Relaxed structures from a DFT study of a Ga vacancy near the interface of Al2O3 on GaN(0001)

They can include metastable forms and reference structures, such as a clean host or a free molecule. Learned potentials proposed many of the starting structures, and made any amorphous part.

A periodic cell (Al104Ga149H8N150O158, charge +2, net moment 1 μB), relaxed in HSE06:
569
Lattice="11.037 11.47 0 -11.92 11.47 0 -0.3313 -0.3754 23.6772" pbc="T T T"
N 2.493 3.999 0.019
N -3.638 5.494 0.033
N 0.773 10.088 0.038
N 0.342 21.564 0.04
N -0.551 4.774 0.105
N 8.278 13.917 0.116
N 2.06 15.481 0.078
N -1.004 16.261 0.135
N -4.128 16.977 0.148
N 0.324 1.68 0.201
N 4.686 6.274 0.192
N 1.647 7.062 0.217
N 6.913 8.495 0.239
N -4.532 8.56 0.152
N -7.583 9.377 0.189
N 3.886 9.378 0.171
N 6.08 11.633 0.24
N -0.123 13.161 0.199
N -3.215 13.938 0.172
N 4.289 17.741 0.163
N -1.459 7.834 0.285
N -2.346 10.898 0.291
N 9.133 10.871 0.298
N -5.405 11.669 0.286
N 1.224 18.538 0.256
N -1.901 19.305 0.305
Ga 4.244 4.499 0.523
Ga 1.186 5.263 0.743
Ga -8.948 10.623 0.747
Ga 2.527 10.637 0.744
Ga 4.699 12.953 0.671
Ga -9.779 13.657 0.679
Ga 1.706 13.669 0.705
Ga 6.889 15.207 0.67
Ga 3.851 15.942 0.745
Ga -1.029 3.005 0.761
Ga -1.928 6.008 0.783
Ga -4.94 6.75 0.765
Ga 0.317 8.361 0.833
Ga -5.818 9.822 0.84
Ga 5.632 9.827 0.845
Ga -0.526 11.337 0.803
Ga -6.8 12.889 0.847
Ga -1.446 14.478 0.794
Ga 0.763 16.717 0.8
Ga -2.367 17.486 0.829
Ga 3.027 19.045 0.816
Ga -0.117 19.826 0.836
Ga -0.976 22.792 0.8
Ga 6.448 6.71 0.896
Ga 3.413 7.616 0.874
Ga -2.81 9.085 0.888
Ga 8.649 9.066 0.913
Ga -3.628 12.196 0.898
Ga 7.836 12.192 0.856
Ga -4.505 15.237 0.852
N -6.394 14.768 0.967
N -0.977 2.969 2.715
N 1.214 5.27 2.696
N -1.886 6.019 2.736
N -4.955 6.776 2.726
N 3.327 7.675 2.721
N -8.952 10.617 2.713
N 2.523 10.672 2.7
N -0.528 11.376 2.744
N 4.745 12.92 2.661
N -9.788 13.667 2.664
N 1.679 13.689 2.674
N -1.375 14.437 2.741
N 6.952 15.195 2.669
N 3.862 15.965 2.709
N 0.782 16.742 2.743
N -0.983 22.822 2.742
N 0.308 8.334 2.762
N 8.669 9.049 2.836
N -2.771 9.087 2.811
N -5.83 9.819 2.775
N 5.635 9.862 2.775
N -3.624 12.148 2.821
N 7.843 12.155 2.781
N -6.736 12.781 2.804
N -4.359 15.193 2.81
N -2.307 17.499 2.779
N 2.987 19.034 2.755
N -0.101 19.8 2.772
N 6.358 6.675 3.021
Ga -6.081 14.536 3.237
Ga 3.835 9.358 3.34
Ga 2.993 12.423 3.344
Ga 5.193 14.689 3.33
Ga 0.304 1.659 3.36
Ga -0.593 4.763 3.373
Ga -3.653 5.492 3.357
Ga 1.693 7.083 3.358
Ga -1.435 7.806 3.389
Ga -4.522 8.541 3.417
Ga -7.613 9.346 3.383
Ga 0.801 10.108 3.387
Ga -2.282 10.863 3.417
Ga 9.15 10.862 3.405
Ga -5.371 11.568 3.443
Ga 6.054 11.662 3.373
Ga -8.501 12.363 3.41
Ga -0.054 13.156 3.372
Ga 8.271 13.949 3.368
Ga 2.108 15.455 3.363
Ga -0.961 16.218 3.407
Ga 4.315 17.741 3.358
Ga 1.228 18.515 3.399
Ga -1.864 19.279 3.418
Ga 0.348 21.567 3.412
Ga 2.206 3.897 3.466
Ga 6.887 8.584 3.481
Ga -3.089 13.9 3.451
Ga -4.009 16.946 3.476
N 5.27 5.981 3.65
N 4.995 6.257 5.028
N -6.246 14.673 5.201
N 0.369 1.702 5.308
N -2.724 2.474 5.32
N 2.57 3.994 5.3
N -0.513 4.75 5.32
N -3.618 5.511 5.307
N 1.695 7.032 5.311
N -1.399 7.797 5.339
N -7.601 9.353 5.333
N 3.897 9.378 5.301
N 0.802 10.099 5.335
N 9.204 10.89 5.346
N 6.092 11.664 5.319
N -8.496 12.396 5.34
N 2.998 12.41 5.304
N -0.072 13.152 5.329
N 5.213 14.697 5.29
N 2.113 15.451 5.322
N 4.328 17.757 5.312
N 1.234 18.511 5.346
N -4.499 8.575 5.359
N 7.001 8.622 5.395
N -2.272 10.863 5.362
N -5.371 11.624 5.37
N -3.139 13.909 5.385
N -0.948 16.208 5.357
N -3.997 16.976 5.387
N -1.838 19.28 5.362
N 0.355 21.575 5.351
Ga 3.476 7.584 5.812
Ga -7.53 15.968 5.822
Ga -6.713 12.902 5.938
Ga 3.886 15.967 5.931
Ga -0.073 -0.085 5.997
Ga -0.963 2.968 5.975
Ga -4.065 3.736 5.952
Ga 1.228 5.291 5.993
Ga -1.861 6.022 5.965
Ga -4.938 6.784 5.959
Ga -8.034 7.558 5.96
Ga 0.366 8.321 5.974
Ga -2.717 9.077 5.987
Ga -5.831 9.844 5.993
Ga 5.646 9.894 5.972
Ga -8.925 10.608 5.999
Ga 2.557 10.632 5.966
Ga -0.507 11.375 6.003
Ga -3.601 12.122 6.009
Ga 7.86 12.158 5.964
Ga 4.755 12.924 5.952
Ga -9.802 13.651 6.003
Ga 1.682 13.668 5.985
Ga -1.37 14.423 6.015
Ga -4.477 15.188 5.958
Ga 0.811 16.726 6.002
Ga -2.242 17.493 6.012
Ga -5.272 18.295 5.969
Ga -0.076 19.789 6.003
Ga -3.136 20.581 5.999
N 4.347 4.528 7.771
N 3.474 7.554 7.79
N 2.115 2.208 7.935
N -0.945 2.956 7.926
N -4.053 3.738 7.898
N 1.236 5.26 7.938
N -1.855 6.015 7.909
N -4.924 6.807 7.901
N 6.568 6.817 7.885
N -8.038 7.567 7.906
N 0.371 8.307 7.925
N -2.698 9.082 7.933
N -5.835 9.874 7.931
N 5.652 9.888 7.907
N -8.931 10.623 7.936
N 2.548 10.623 7.913
N -11.976 11.379 7.944
N -3.613 12.126 7.95
N 7.872 12.144 7.911
N -6.728 12.926 7.881
N 4.747 12.921 7.896
N 1.671 13.665 7.943
N -4.492 15.202 7.9
N 3.884 15.977 7.874
N -2.282 17.492 7.947
N -3.129 20.566 7.939
N -0.5 11.368 7.957
N -1.377 14.417 7.966
N 0.795 16.727 7.969
N -0.075 19.783 7.95
Ga -2.728 2.457 8.538
Ga 2.604 3.995 8.505
Ga -6.696 6.292 8.497
Ga 4.794 6.305 8.456
Ga 1.717 7.06 8.532
Ga -4.484 8.607 8.529
Ga 6.999 8.629 8.517
Ga 3.882 9.354 8.503
Ga -3.162 13.914 8.549
Ga -6.273 14.707 8.485
Ga 5.206 14.703 8.508
Ga 0.355 1.674 8.622
Ga -0.559 4.748 8.575
Ga -3.62 5.523 8.56
Ga -1.39 7.781 8.581
Ga -7.603 9.351 8.554
Ga -10.676 10.083 8.621
Ga 0.809 10.078 8.612
Ga -2.264 10.867 8.597
Ga 9.212 10.889 8.585
Ga -5.401 11.67 8.575
Ga 6.089 11.68 8.551
Ga -8.476 12.397 8.575
Ga 2.997 12.395 8.587
Ga -0.069 13.128 8.648
Ga 2.146 15.441 8.555
Ga -0.988 16.213 8.602
Ga -4.053 16.993 8.558
Ga 1.252 18.521 8.587
Ga -1.831 19.264 8.604
N -6.683 6.311 10.418
N 4.796 6.329 10.373
N 7.006 8.672 10.442
N 3.865 9.375 10.445
N -6.285 14.728 10.411
N 5.202 14.722 10.433
N -2.722 2.463 10.471
N 2.626 3.989 10.461
N -0.582 4.746 10.542
N -3.646 5.529 10.519
N 1.724 7.031 10.519
N -1.393 7.749 10.531
N -4.477 8.663 10.457
N -7.616 9.365 10.488
N -2.25 10.882 10.54
N 9.235 10.893 10.527
N -5.442 11.727 10.529
N 6.072 11.721 10.488
N -8.512 12.393 10.523
N 2.971 12.394 10.541
N -3.167 13.926 10.479
N 2.168 15.44 10.515
N -4.097 17.007 10.514
N 0.35 1.64 10.601
N -10.668 10.021 10.579
N 0.815 10.014 10.575
N -0.08 13.099 10.643
N -1.03 16.214 10.569
N 1.268 18.498 10.567
N -1.836 19.231 10.55
Ga 4.394 4.573 11.046
Ga 1.244 5.223 10.981
Ga 5.641 9.93 11.041
Ga -4.518 15.191 11.03
Ga 0.798 16.685 11.016
Ga 2.128 2.221 11.144
Ga -0.991 2.935 11.138
Ga -4.076 3.717 11.056
Ga -4.951 6.862 11.071
Ga 6.522 6.88 11.062
Ga -7.975 7.575 11.095
Ga 3.507 7.595 11.06
Ga -2.691 9.101 11.096
Ga 8.788 9.12 11.095
Ga -5.839 9.915 11.069
Ga -1.431 14.395 11.145
Ga 3.946 16.019 11.076
Ga 0.357 8.23 11.235
Ga -8.929 10.607 11.197
Ga 2.551 10.609 11.206
Ga -3.631 12.142 11.174
Ga 7.856 12.151 11.169
Ga -6.789 13.009 11.177
Ga 4.73 12.98 11.153
Ga 1.697 13.679 11.225
Ga -1.927 6.02 11.272
Ga -11.974 11.278 11.296
Ga -0.496 11.261 11.309
Ga -2.373 17.497 11.266
Ga -0.087 19.709 11.261
H -3.596 12.113 12.713
H 7.907 12.122 12.709
O 1.117 5.026 12.814
O -4.88 7.357 12.837
O 6.583 7.421 12.822
O 0.666 16.514 12.848
O -7.59 7.469 12.896
O 3.9 7.539 12.86
O -2.395 8.944 12.921
O -6.149 9.951 12.882
O 5.329 10.041 12.852
O 4.415 13.322 12.942
O -7.231 13.519 12.943
O -4.603 14.835 12.852
O 6.881 14.828 12.876
O 4.312 16.204 12.929
O -7.097 16.308 12.873
O -2.833 20.456 12.928
O 1.841 2.439 12.97
O -1.062 3.007 13.077
O -2.422 6.125 13.134
O 0.235 7.837 13.136
O -0.241 10.695 13.104
O -8.91 10.816 13.076
O 2.55 10.84 13.091
O 1.405 13.948 13.068
O -1.52 14.483 13.078
O -2.883 17.635 13.118
O -0.675 22.2 13.097
O -0.197 19.342 13.169
Al -3.326 7.657 13.668
Al 5.156 14.735 13.743
Al -6.298 14.836 13.719
Al -3.78 19.167 13.651
Al 0.558 3.57 13.756
Al -6.173 8.339 13.807
Al 5.295 8.44 13.787
Al 0.064 15.075 13.79
Al -2.739 2.908 13.879
Al 4.066 6.104 13.883
Al 0.857 6.376 13.916
Al -7.32 10.826 13.942
Al 4.171 10.972 13.915
Al -3.189 14.374 13.871
Al 3.584 17.506 13.932
Al 0.407 17.864 13.944
Al -0.905 9.187 14.068
Al -1.337 20.694 14.072
Al 1.131 11.092 14.329
Al -10.334 11.155 14.301
Al -8.958 13.85 14.365
Al 2.348 13.865 14.585
O 2.461 6.206 14.719
O -3.251 12.809 14.74
O -0.252 5.251 14.84
O -4.519 8.607 14.846
O 6.982 8.654 14.838
O 8.218 12.815 14.765
O -0.734 16.725 14.825
O 1.985 17.668 14.784
Al -2.114 5.736 14.915
O -6.368 11.93 14.939
O -7.777 15.125 14.932
Al -2.57 17.236 14.881
O -7.231 9.382 14.986
O 4.27 9.476 14.95
O 5.1 11.957 15.042
O 3.655 15.035 15.01
O -6.384 6.83 15.06
O 5.08 6.905 15.058
O -1.855 7.621 15.107
O -2.243 19.116 15.1
O 0.441 0.794 15.196
O -2.512 4.032 15.171
O 0.689 9.56 15.232
O -2.047 10.238 15.202
O 9.467 10.282 15.232
O -8.841 12.207 15.152
O -0.018 12.218 15.21
O 2.606 12.205 15.227
O -5.251 14.453 15.192
O 6.2 14.456 15.233
O -2.938 15.513 15.154
O 0.283 21.121 15.242
O 1.447 3.126 15.274
Al -1.777 11.956 15.371
Al 9.726 12.013 15.376
O 0.86 14.611 15.386
Al -4.89 12.643 15.547
Al 6.588 12.661 15.603
O -4.375 17.452 15.597
O -3.932 5.956 15.697
Al -3.528 9.636 15.918
Al 7.982 9.66 15.929
Al -4.986 7.32 16.13
Al 6.516 7.354 16.098
Al -4.443 15.724 16.224
Al -4.023 4.234 16.278
Al 2.484 6.546 16.447
Al -7.408 12.295 16.425
O -4.226 11.099 16.526
Al 4.063 12.321 16.512
Al 1.956 17.946 16.534
Al 0.668 2.063 16.575
Al -0.089 5.186 16.636
Al 4.107 9.207 16.637
O 7.258 11.097 16.561
Al -0.63 16.514 16.625
Al -7.432 9.14 16.672
Al 0.147 13.422 16.656
Al 3.9 15.42 16.736
Al -7.605 15.453 16.652
O -1.118 1.585 16.797
O 0.771 6.707 16.78
O 2.663 8.239 16.836
O -1.623 12.897 16.848
O -8.926 8.211 16.871
Al 0.937 8.92 16.867
O 0.293 17.915 16.943
Al 0.534 20.609 16.898
O -1.705 5.838 16.972
Al -1.913 7.616 17.029
O -2.208 17.305 16.968
Al -2.285 19.089 17
O -3.547 8.293 17.086
O 7.991 8.289 17.066
O -5.792 12.898 17.154
O 5.717 12.921 17.225
O -8.124 13.841 17.167
O -6.021 16.076 17.229
O 5.361 8.1 17.345
O 3.359 13.83 17.295
O 3.178 5.21 17.388
O -6.177 8.041 17.353
O -0.769 8.901 17.448
O -7.528 10.762 17.434
O 5.472 15.987 17.377
O 2.785 16.674 17.431
O 0.208 3.685 17.49
O 3.996 10.771 17.482
O -0.527 15.01 17.526
O -1.14 20.374 17.453
O -2.972 3.833 17.765
O -3.462 15.312 17.758
Al -1.997 2.43 18.027
Al -4.785 11.836 18.036
Al -2.38 13.952 18.014
Al 6.678 11.805 18.077
O -10.391 12.887 18.115
O 1.043 12.87 18.139
O 1.501 9.802 18.456
O -9.922 9.886 18.493
Al -2.436 5.363 18.699
O 8.046 12.613 18.748
Al -2.88 16.847 18.694
O -3.471 12.684 18.752
Al -8.804 13.726 18.762
O -1.833 7.196 19.013
Al 2.804 13.783 18.971
Al -6.026 16.205 19.006
O -2.233 18.706 19.018
Al -6.425 7.682 19.071
Al 5.063 7.725 19.05
Al -1.226 9.347 19.116
Al -1.667 20.759 19.131
O -5.596 10.82 19.23
Al 1.07 11.419 19.188
Al -10.409 11.452 19.235
Al 5.422 16.109 19.201
Al 2.917 5.341 19.329
Al -7.411 10.666 19.332
O 5.901 10.783 19.28
O -0.664 11.052 19.327
O -1.085 22.498 19.315
O -0.924 2.211 19.447
Al 0.289 3.5 19.353
O 2.156 3.652 19.426
O -6.851 6.02 19.439
O 4.641 6.042 19.366
O 1.626 6.635 19.424
O -7.747 8.829 19.419
O 3.724 8.819 19.45
O -2.825 10.149 19.38
O 8.675 10.113 19.423
Al 4.075 10.658 19.375
Al -0.175 14.941 19.402
O 1.646 15.15 19.36
Al 2.469 16.782 19.383
O -0.798 4.958 19.462
O -1.413 13.685 19.518
O -7.081 14.813 19.451
O -1.26 16.431 19.479
O 1.216 18.118 19.483
Al 1.907 8.446 19.648
O -8.526 12.13 19.608
O 2.919 12.061 19.598
O -3.966 5.193 19.707
Al -2.108 11.998 19.69
Al 9.408 11.97 19.697
O 4.321 14.755 19.675
O -4.443 16.685 19.701
Al 1.49 19.92 19.655
Al -0.252 6.678 19.83
Al -0.653 18.138 19.827
O -5.007 8.121 19.944
Al -4.399 9.714 19.875
Al 7.098 9.68 19.916
O 6.473 8.093 19.973
O 0.065 8.5 20.092
O -0.335 19.986 20.094
O 1.12 11.168 21.133
Al -6.714 14.457 21.131
O -10.328 11.231 21.153
O 0.512 3.617 21.293
O 3.037 5.169 21.269
O -7.505 10.638 21.312
O 3.955 10.627 21.326
O 6.259 13.559 21.345
O 0.052 15.099 21.326
O 2.58 16.602 21.307
O -2.684 12.127 21.427
O 8.862 12.1 21.424
O 2.008 8.632 21.466
O -9.446 8.68 21.471
O -5.312 13.578 21.526
O 2.927 13.753 21.545
Al 4.764 14.414 21.55
O 5.34 16.241 21.532
O -2.546 3.844 21.579
Al -3.905 5.129 21.643
O -0.736 6.314 21.562
O -4.279 9.775 21.646
O -8.371 13.826 21.612
O -3.038 15.332 21.627
O -6.192 16.181 21.617
O -1.171 17.79 21.569
Al 2.23 3.654 21.75
O -3.491 6.922 21.726
O -6.671 7.649 21.746
O 7.225 9.725 21.692
Al 2.691 11.925 21.674
Al -8.711 11.952 21.68
Al -4.388 16.587 21.678
O 4.811 7.637 21.77
O -1.489 9.275 21.753
Al 0.449 9.589 21.771
O -3.942 18.357 21.773
O -1.904 20.726 21.761
Al 0.029 21.074 21.768
Al -0.906 4.513 21.892
Al 6.601 8.048 21.945
Al -4.871 8.077 21.888
Al 7.866 13.602 21.91
Al 1.762 15.113 21.864
Al -1.36 15.992 21.922
Al 4.445 5.918 21.991
Al -7.821 9.018 22.007
Al 3.63 9.01 22.001
Al -3.646 13.611 21.97
Al 4.015 17.368 21.975
Al -1.885 7.534 22.139
Al -2.752 10.489 22.148
Al 8.752 10.468 22.154
Al -2.321 18.991 22.156
H -0.034 1.279 22.859
H 1.311 6.734 22.878
H 5.779 11.224 22.899
H -5.722 11.291 22.944
H -0.473 12.77 22.858
H 0.89 18.187 22.915
N 2.631 11.989 23.648
N 4.796 14.335 23.65
N -8.815 12.003 23.669
